Relaxed point defects in LuIr4B4 (I41/acd)

Each is one defect in a periodic cell, named by the atoms that it adds and removes. Nearby atoms may have rearranged, and its site needn't be the most stable one. Unless it was free, the lattice is the bulk crystal's, which may come from another functional.

One interstitial H atom (B16HIr16Lu4), relaxed in r2SCAN with the lattice free:
37
Lattice="-7.6497 0 0 0 -7.5089 -0.0229 11.4745 -11.2407 7.4102" pbc="T T T"
B -6.375 -8.301 0.602
B -5.207 -4.548 0.621
B -2.594 -6.771 0.689
B -1.369 -3.017 0.683
Ir -0.92 -8.28 0.795
Ir -3.023 -4.547 0.799
Ir -4.735 -6.779 0.949
Ir 0.795 -3.012 0.893
Lu -0.13 -5.639 1.8
Lu -3.87 -9.415 1.85
Ir 1.11 -8.468 2.735
Ir -1.122 -10.167 2.833
Ir 2.394 -4.765 2.756
Ir -2.728 -6.409 2.869
B -2.56 -11.781 2.957
B 0.995 -10.599 3.024
B -1.193 -8.033 2.97
B 2.709 -6.86 3.1
H 4.054 -11.253 3.683
B 0.995 -11.907 4.342
B 2.709 -8.137 4.289
B 5.09 -10.725 4.41
B 6.456 -6.965 4.419
Ir 6.527 -12.339 4.533
Ir 4.921 -8.588 4.52
Ir 1.11 -14.038 4.631
Ir 2.395 -10.233 4.633
Lu 3.779 -13.092 5.516
Lu 7.52 -9.358 5.59
Ir 2.914 -15.727 6.417
Ir 8.444 -11.986 6.497
Ir 6.729 -14.226 6.571
Ir 4.627 -10.45 6.59
B 5.055 -15.735 6.678
B 6.281 -11.98 6.706
B 8.924 -14.205 6.764
B 10.092 -10.449 6.768
